Relaxed structures: Cmcm ZrSi2(021) on C2/c Y2SiO5(11-1)

5 cells of ZrSi2(021) on 2 of Y2SiO5(11-1), with [5-12] along [011]; the film is strained by +3.7% and −3.9% in the plane and −0.4% along its normal. The learned potential PET-MAD placed the film on the substrate, for up to three pairs of terminations. DFT then relaxed up to 6 Å on each side of the interface, with the rest of the substrate held and the rest of the film rigid, and the same atoms of each slab alone.

The interface (160 O, 112 Si, 64 Y and 40 Zr atoms), relaxed in r2SCAN+rVV10:
376
Lattice="7.8432 9.5448 0 -8.052 9.5448 0 0 0 50.4" pbc="T T F"
O -4.4 8.671 7.609
O 3.548 8.671 7.609
O 0.922 3.661 7.781
O 0.818 13.206 7.781
Y -3.863 6.621 7.928
Y 4.084 6.621 7.928
O -2.495 4.922 8.402
O -5.433 11.063 8.384
O 2.514 11.063 8.384
O -2.6 14.467 8.402
Y -6.538 8.827 8.472
Y 1.409 8.827 8.472
Si 1.235 2.329 8.63
Si 1.13 11.874 8.63
O 0.156 1.09 8.708
O 0.052 10.635 8.708
O 2.191 6.558 8.812
O 2.086 16.102 8.812
Y 0.463 5.214 9.242
O -0.415 7.509 9.243
Y -3.658 10.095 9.186
Y 4.29 10.094 9.186
Y 0.359 14.759 9.242
O -0.52 17.053 9.243
Si -2.644 4.134 9.806
O -3.075 7.447 9.758
O 4.872 7.447 9.758
O -2.723 12.045 9.752
O 5.224 12.045 9.752
Si -2.749 13.679 9.806
O 1.172 2.959 10.173
O 1.068 12.504 10.173
Si -1.593 7.928 10.294
Si 6.354 7.928 10.294
O -5.403 8.983 10.306
O 2.545 8.983 10.306
O -1.855 9.52 10.518
O 6.093 9.52 10.518
O -4.055 14.2 10.648
O 3.893 14.2 10.648
O -1.244 4.426 10.661
O -1.348 13.971 10.661
Y -0.726 1.972 11.069
Y -0.83 11.517 11.069
Y -4.777 6.748 11.166
Y 3.17 6.748 11.166
O 1.357 5.557 11.327
O 1.253 15.102 11.327
O -1.391 7.28 11.77
Si -5.764 9.601 11.791
Si 2.184 9.601 11.791
O -1.495 16.825 11.77
Y 2.388 3.555 11.909
Y 2.284 13.1 11.909
O -7.335 9.855 11.958
O 0.612 9.855 11.958
O -4.881 10.952 11.957
O 3.067 10.952 11.957
Y -0.467 5.396 12.576
Y -0.571 14.941 12.576
O -5.123 8.429 12.717
O 2.825 8.429 12.717
O 0.404 3.325 12.841
O 0.299 12.87 12.841
O -1.769 11.022 13.076
O 6.179 11.022 13.076
O -4.219 5.921 13.24
O 3.729 5.921 13.24
Y -0.937 8.903 13.319
Y 7.011 8.903 13.319
O -2.009 4.474 13.928
O -4.547 12.92 13.924
O 3.401 12.92 13.924
O -2.114 14.019 13.928
O 0.182 7.056 14.034
Y -3.774 10.78 13.953
Y 4.173 10.78 13.953
O 0.078 16.601 14.034
Si -3.583 4.738 14.166
Si -3.688 14.282 14.166
O -2.773 8.804 14.53
O 5.174 8.804 14.53
Y -0.605 2.803 14.722
Y -0.71 12.348 14.722
Y -4.603 7.6 14.778
Y 3.345 7.6 14.778
O -5.45 9.74 15.085
O 2.498 9.74 15.085
O -0.095 0.328 15.247
O -0.199 9.873 15.247
O 0.321 4.816 15.435
O 0.216 14.361 15.435
Si 0.208 6.44 15.542
Si 0.104 15.985 15.542
O -3.9 5.287 15.683
O 4.047 5.287 15.683
O -2.603 11.422 15.801
O 5.345 11.422 15.801
Si -6.711 10.268 15.942
Si 1.237 10.268 15.942
O 1.228 2.347 16.05
O 1.124 11.892 16.05
O 1.644 6.836 16.238
O 1.54 16.38 16.238
O -1.053 6.968 16.399
O -1.157 16.513 16.399
Y -1.9 9.109 16.706
Y 6.048 9.109 16.706
Y 2.154 4.36 16.762
Y 2.05 13.905 16.762
O -3.73 7.904 16.954
O 4.218 7.904 16.954
Si -2.92 11.971 17.318
Si 5.028 11.971 17.318
Y -2.728 5.928 17.531
O -6.685 9.652 17.45
O 1.263 9.652 17.45
Y -2.833 15.473 17.531
O -1.956 3.788 17.561
O -4.494 12.234 17.556
O 3.454 12.234 17.556
O -2.061 13.333 17.561
Y -5.566 7.805 18.165
Y 2.381 7.805 18.165
O -2.284 10.787 18.244
O 5.663 10.787 18.244
O -4.734 5.686 18.408
O 3.214 5.686 18.408
O 1.163 3.862 18.667
O 1.059 13.407 18.667
O -1.391 8.306 18.831
O 6.556 8.306 18.831
Y -6.057 11.289 18.91
Y 1.891 11.289 18.91
Y -0.843 3.621 19.544
O -1.615 5.761 19.515
O 0.818 6.859 19.519
Y -0.947 13.166 19.544
O -1.719 15.306 19.515
O 0.714 16.404 19.519
O -4.938 9.441 19.625
O 3.01 9.441 19.625
Si -0.756 7.123 19.757
Si -0.86 16.668 19.757
O 0.159 1.645 20.121
O 0.054 11.19 20.121
Y 2.222 5.189 20.313
Y 2.118 14.733 20.313
Y -1.776 9.985 20.369
Y 6.172 9.985 20.369
O -2.623 12.125 20.676
O 5.325 12.125 20.676
O -5.319 12.258 20.838
O 2.628 12.258 20.838
O -4.799 7.202 21.026
O 3.148 7.201 21.026
Si -4.912 8.826 21.133
Si 3.036 8.826 21.133
O -1.073 7.672 21.274
O -1.177 17.217 21.274
O 0.329 4.262 21.392
O 0.225 13.807 21.392
Si -3.884 12.653 21.533
Si 4.064 12.653 21.533
O -3.892 4.732 21.641
O -3.996 14.277 21.641
O -3.476 9.221 21.829
O 4.472 9.221 21.829
O -6.173 9.353 21.99
O 1.775 9.353 21.99
Y 1.032 1.949 22.297
Y 0.928 11.494 22.297
Y -2.966 6.745 22.353
Y 4.982 6.745 22.353
O -0.902 10.289 22.545
O 7.045 10.289 22.545
Si 0.012 4.811 22.909
Si -0.092 14.356 22.909
O -3.857 12.037 23.041
O 4.09 12.037 23.041
O -1.562 5.075 23.147
Y 0.099 8.313 23.122
O -1.666 14.619 23.147
Y -0.005 17.858 23.122
O 0.871 6.173 23.151
O 0.767 15.718 23.151
O 0.648 3.628 23.835
Y -2.739 10.19 23.756
Y 5.209 10.19 23.756
O 0.543 13.173 23.835
O -1.907 8.072 23.999
O 6.041 8.071 23.999
O 3.891 6.288 24.209
O -3.973 6.244 24.278
O 1.442 10.624 24.427
O -6.559 10.651 24.417
Y -3.263 13.703 24.41
Y -3.096 4.125 24.515
O -6.666 8.072 25.034
O 3.658 9.22 25.089
O -4.324 9.325 25.136
Y 1.862 15.457 25.104
Y 1.987 6.03 25.248
O 1.187 8.13 25.186
O -2.051 11.871 25.184
O 5.772 11.763 25.279
Si -5.918 9.47 25.354
Si 2.096 9.468 25.381
O 3.01 4.075 25.693
O 2.914 13.52 25.685
Y 1.214 2.785 25.933
Y 5.095 7.595 25.893
Y 1.13 12.281 25.927
Y -2.975 7.628 25.961
O -2.401 14.867 26.072
O -2.423 5.083 26.442
O -1.826 9.569 26.483
O 0.279 14.399 26.51
O 0.301 4.859 26.593
Si -1.948 11.177 26.658
O 5.894 9.588 26.85
Si 5.843 11.222 26.815
O -6.339 9.986 26.86
O 1.842 10.011 26.91
O -4.997 6.407 27.028
Si -1.088 15.109 27.02
O 3.368 6.69 27.071
O -0.999 16.723 27.131
O -1.153 7.084 27.242
Si -1.05 5.475 27.263
O -0.513 2.067 27.395
O -0.521 11.536 27.383
O -3.192 11.726 27.538
O 4.615 11.817 27.688
Y -3.94 13.916 27.768
Y -0.006 8.868 27.917
Y 3.718 13.919 27.884
O 2.287 3.055 28.031
O -4.162 8.556 28.009
O 1.978 12.592 28.066
Y -0.327 18.672 28.149
O -1.6 14.324 28.335
Si -5.029 7.273 28.412
Y -4.811 10.591 28.544
Si 2.914 7.1 28.636
O 1.321 7.277 28.554
O -1.296 4.769 28.744
Y 2.989 10.66 28.825
Y 0.012 13.011 28.941
O 1.308 17.156 29.043
Y 0.417 3.211 29.077
O 3.609 8.484 29.197
O 3.549 5.783 29.405
O -4.37 6.224 29.447
O -6.904 10.544 29.451
O 1.006 9.882 29.695
Si -1.881 4.865 30.557
Si -2.165 8.845 30.637
Si 5.86 10.803 30.65
Si -1.783 16.502 30.572
Si -2.295 12.549 30.679
Si 0.799 16.619 30.707
Si 1.336 8.988 31.13
Si -6.574 10.68 31.143
Si 1.338 4.925 31.261
Si 1.524 12.659 31.316
Zr 4.078 5.083 31.491
Zr -3.818 6.722 31.487
Zr 4.106 8.75 31.522
Zr 4.127 12.663 31.792
Zr -3.913 10.686 31.862
Zr -0.516 6.956 31.957
Zr -0.541 10.754 31.984
Zr -0.515 14.504 32.021
Zr -0.68 18.451 32.112
Zr -0.472 3.068 32.173
Si -5.799 8.647 32.363
Si 2.222 6.9 32.504
Si 2.281 3.119 32.62
Si 2.222 10.692 32.606
Si 2.208 14.507 32.711
Si 5.542 6.902 32.878
Si -2.366 5.031 33.021
Si -2.476 8.755 32.969
Si 5.441 10.696 33
Si -2.509 12.666 33.002
Si -0.193 5.044 33.936
Si -0.304 8.835 33.924
Si -0.299 12.615 33.935
Si -0.361 16.449 33.93
Si -0.185 1.182 33.999
Si 3.051 5.041 34.243
Si -4.921 6.93 34.232
Si 3.012 8.819 34.224
Si -5.009 10.751 34.329
Si 2.965 12.688 34.339
Zr -2.339 14.565 34.947
Zr -2.218 3.098 34.989
Zr -2.255 6.905 34.981
Zr 5.666 8.786 34.965
Zr -2.323 10.722 34.955
Zr 1.175 6.934 35.217
Zr -6.789 8.804 35.23
Zr 1.133 10.728 35.245
Zr 1.213 3.114 35.275
Zr 1.086 14.551 35.265
Si -4.079 4.993 35.934
Si 3.848 6.902 35.934
Si -4.12 8.811 35.934
Si 3.806 10.72 35.934
Si -4.162 12.629 35.934
Si -0.77 1.185 36.278
Si -0.812 5.003 36.278
Si -0.854 8.821 36.278
Si -0.896 12.639 36.278
Si -0.938 16.456 36.278
Si 1.358 5.002 37.217
Si 1.316 8.82 37.217
Si -6.652 10.729 37.217
Si 1.274 12.638 37.217
Si 1.233 16.456 37.217
Si -3.346 6.923 37.563
Si 4.581 8.832 37.563
Si -3.387 10.741 37.563
Si 4.539 12.65 37.563
Si -3.429 14.559 37.563
Zr -0.634 3.094 38.219
Zr -0.675 6.912 38.219
Zr -0.717 10.73 38.219
Zr -0.759 14.548 38.219
Zr -0.801 18.366 38.219
Zr 2.761 6.917 38.499
Zr -5.207 8.826 38.499
Zr 2.72 10.735 38.499
Zr -5.249 12.644 38.499
Zr 2.678 14.553 38.499
Si -2.513 4.994 39.159
Si 5.414 6.903 39.159
Si -2.554 8.812 39.159
Si 5.372 10.721 39.159
Si -2.596 12.63 39.159
Si 0.766 1.189 39.595
Si 0.724 5.007 39.595
Si 0.682 8.825 39.595
Si 0.64 12.642 39.595
Si 0.599 16.46 39.595
Si 2.93 5.006 40.481
Si -5.038 6.915 40.481
Si 2.889 8.824 40.481
Si -5.08 10.733 40.481
Si 2.847 12.642 40.481
Si -1.652 3.107 40.876
Si -1.694 6.925 40.876
Si 6.233 8.834 40.876
Si -1.735 10.742 40.876
Si -1.777 14.56 40.876
Zr 1.046 3.099 41.556
Zr 1.004 6.917 41.556
Zr -6.964 8.826 41.556
Zr 0.963 10.735 41.556
Zr 0.921 14.553 41.556
Zr -3.561 5.01 41.761
Zr 4.366 6.919 41.761
Zr -3.603 8.828 41.761
Zr 4.324 10.737 41.761
Zr -3.644 12.646 41.761
Si -0.898 1.196 42.292
Si -0.939 5.014 42.292
Si -0.981 8.832 42.292
Si -1.023 12.65 42.292
Si -1.065 16.468 42.292
Si 2.717 5.008 42.813
Si -5.251 6.917 42.813
Si 2.675 8.826 42.813
Si -5.293 10.735 42.813
Si 2.634 12.643 42.813

The strained slab of Cmcm ZrSi2(021) alone (80 Si and 40 Zr atoms), relaxed in r2SCAN+rVV10:
120
Lattice="7.8432 9.5448 0 -8.052 9.5448 0 0 0 25.6" pbc="T T F"
Si -2.113 5.047 6.742
Si -2.154 8.865 6.742
Si 5.772 10.774 6.742
Si -2.196 12.683 6.742
Si -2.238 16.501 6.742
Si 1.516 5.036 7.172
Si 1.474 8.854 7.172
Si -6.494 10.763 7.172
Si 1.432 12.672 7.172
Si 1.391 16.49 7.172
Zr 4.14 5.039 7.788
Zr -3.828 6.948 7.788
Zr 4.098 8.857 7.788
Zr -3.87 10.766 7.788
Zr 4.057 12.675 7.788
Zr -0.457 3.142 8.014
Zr -0.499 6.96 8.014
Zr -0.541 10.778 8.014
Zr -0.582 14.596 8.014
Zr -0.624 18.414 8.014
Si 2.246 3.129 8.609
Si 2.205 6.947 8.609
Si -5.764 8.856 8.609
Si 2.163 10.765 8.609
Si 2.121 14.583 8.609
Si -2.359 5.047 9.066
Si 5.568 6.956 9.066
Si -2.4 8.865 9.066
Si 5.526 10.774 9.066
Si -2.442 12.682 9.066
Si -0.118 1.23 9.955
Si -0.16 5.048 9.955
Si -0.202 8.866 9.955
Si -0.244 12.684 9.955
Si -0.286 16.501 9.955
Si 3.048 5.06 10.371
Si -4.921 6.969 10.371
Si 3.006 8.878 10.371
Si -4.963 10.787 10.371
Si 2.964 12.696 10.371
Zr -2.209 3.138 11.024
Zr -2.25 6.956 11.024
Zr 5.676 8.865 11.024
Zr -2.292 10.774 11.024
Zr -2.334 14.592 11.024
Zr 1.214 3.143 11.32
Zr 1.172 6.961 11.32
Zr -6.796 8.87 11.32
Zr 1.131 10.779 11.32
Zr 1.089 14.597 11.32
Si -4.072 5.04 11.989
Si 3.855 6.949 11.989
Si -4.114 8.858 11.989
Si 3.813 10.767 11.989
Si -4.156 12.676 11.989
Si -0.764 1.232 12.333
Si -0.806 5.05 12.333
Si -0.848 8.868 12.333
Si -0.889 12.686 12.333
Si -0.931 16.503 12.333
Si 1.364 5.049 13.272
Si 1.323 8.867 13.272
Si -6.646 10.776 13.272
Si 1.281 12.685 13.272
Si 1.239 16.503 13.272
Si -3.339 6.97 13.618
Si 4.588 8.879 13.618
Si -3.381 10.788 13.618
Si 4.546 12.697 13.618
Si -3.423 14.606 13.618
Zr -0.627 3.141 14.274
Zr -0.669 6.959 14.274
Zr 7.258 8.868 14.274
Zr -0.71 10.777 14.274
Zr -0.752 14.595 14.274
Zr 2.768 6.964 14.554
Zr -5.201 8.873 14.554
Zr 2.726 10.782 14.554
Zr -5.242 12.691 14.554
Zr 2.684 14.6 14.554
Si -2.506 5.041 15.214
Si 5.421 6.95 15.214
Si -2.548 8.859 15.214
Si 5.379 10.768 15.214
Si -2.59 12.677 15.214
Si 0.772 1.236 15.65
Si 0.73 5.054 15.65
Si 0.689 8.872 15.65
Si 0.647 12.689 15.65
Si 0.605 16.508 15.65
Si 2.937 5.053 16.536
Si -5.032 6.962 16.536
Si 2.895 8.871 16.536
Si -5.073 10.78 16.536
Si 2.853 12.689 16.536
Si -1.645 3.154 16.931
Si -1.687 6.972 16.931
Si 6.239 8.881 16.931
Si -1.729 10.789 16.931
Si -1.771 14.607 16.931
Zr 1.053 3.146 17.611
Zr 1.011 6.964 17.611
Zr -6.958 8.873 17.611
Zr 0.969 10.782 17.611
Zr 0.927 14.6 17.611
Zr -3.554 5.057 17.816
Zr 4.372 6.966 17.816
Zr -3.596 8.875 17.816
Zr 4.331 10.784 17.816
Zr -3.638 12.693 17.816
Si -0.891 1.243 18.347
Si -0.933 5.061 18.347
Si -0.975 8.879 18.347
Si -1.016 12.697 18.347
Si -1.058 16.515 18.347
Si 2.724 5.055 18.868
Si -5.245 6.964 18.868
Si 2.682 8.873 18.868
Si -5.287 10.782 18.868
Si 2.64 12.69 18.868
